Relaxed surfaces of RbZr2Te2O (P4/mmm)

Miller indices refer to the conventional cell with roughly a = 4.3 Å, c = 8.5 Å. A slab's termination, or an adsorbate's site, needn't be the most stable one. Unless it was free, the lattice is the bulk crystal's, which may come from another functional.

A (001) slab (4 O, 4 Rb, 8 Te and 8 Zr atoms), relaxed in PBEsol:
24
Lattice="6.1168 0 0 0 6.1168 0 0 0 32.8257" pbc="T T F"
Rb 0 0 8.449
Te 3.058 0 10.089
Te 0 3.058 10.089
O 0 0 12.136
Zr 1.532 1.532 12.166
Zr 4.585 1.532 12.166
O 3.058 3.058 12.186
Zr 1.532 4.585 12.166
Zr 4.585 4.585 12.166
Te 3.058 0 14.251
Te 0 3.058 14.251
Rb 0 0 16.413
Rb 3.058 3.058 16.413
Te 3.058 0 18.575
Te 0 3.058 18.575
O 3.058 3.058 20.64
O 0 0 20.69
Zr 1.532 1.532 20.659
Zr 4.585 1.532 20.659
Zr 1.532 4.585 20.659
Zr 4.585 4.585 20.659
Te 3.058 0 22.737
Te 0 3.058 22.737
Rb 0 0 24.377

A (001) slab with Te2Zr2O beyond the crystal's formula (2 O, 1 Rb, 4 Te and 4 Zr atoms), relaxed in PBEsol:
11
Lattice="4.3252 0 0 0 4.3252 0 0 0 28.5178" pbc="T T F"
Te 2.163 2.163 8.024
Zr 2.163 0 10.053
Zr 0 2.163 10.053
O 0 0 10.218
Te 2.163 2.163 12.144
Rb 0 0 14.259
Te 2.163 2.163 16.374
O 0 0 18.3
Zr 2.163 0 18.465
Zr 0 2.163 18.465
Te 2.163 2.163 20.494

A (001) slab with Te4Zr2O2 beyond the crystal's formula (4 O, 2 Rb, 8 Te and 6 Zr atoms), relaxed in PBEsol:
20
Lattice="4.3252 0 0 0 8.6505 0 0 0 28.5178" pbc="T T F"
Te 2.163 2.165 8.168
Te 2.163 6.485 8.168
Zr 0 1.937 10.112
O 0 4.325 10.147
Zr 2.163 4.325 10.061
Zr 0 6.714 10.112
O 0 0 10.257
Te 2.163 2.237 12.166
Te 2.163 6.413 12.166
Rb 0 0 14.19
Rb 0 4.325 14.328
Te 2.163 2.088 16.352
Te 2.163 6.562 16.352
O 0 4.325 18.26
O 0 0 18.371
Zr 0 2.389 18.406
Zr 0 6.262 18.406
Zr 2.163 0 18.457
Te 2.163 2.16 20.35
Te 2.163 6.491 20.35

A (001) slab with Rb beyond the crystal's formula (2 O, 3 Rb, 4 Te and 4 Zr atoms), relaxed in PBEsol:
13
Lattice="4.3252 0 0 0 4.3252 0 0 0 32.8257" pbc="T T F"
Rb 0 0 8.396
Te 2.163 2.163 10.085
O 0 0 11.963
Zr 2.163 0 12.184
Zr 0 2.163 12.184
Te 2.163 2.163 14.236
Rb 0 0 16.413
Te 2.163 2.163 18.589
Zr 2.163 0 20.642
Zr 0 2.163 20.642
O 0 0 20.863
Te 2.163 2.163 22.741
Rb 0 0 24.43
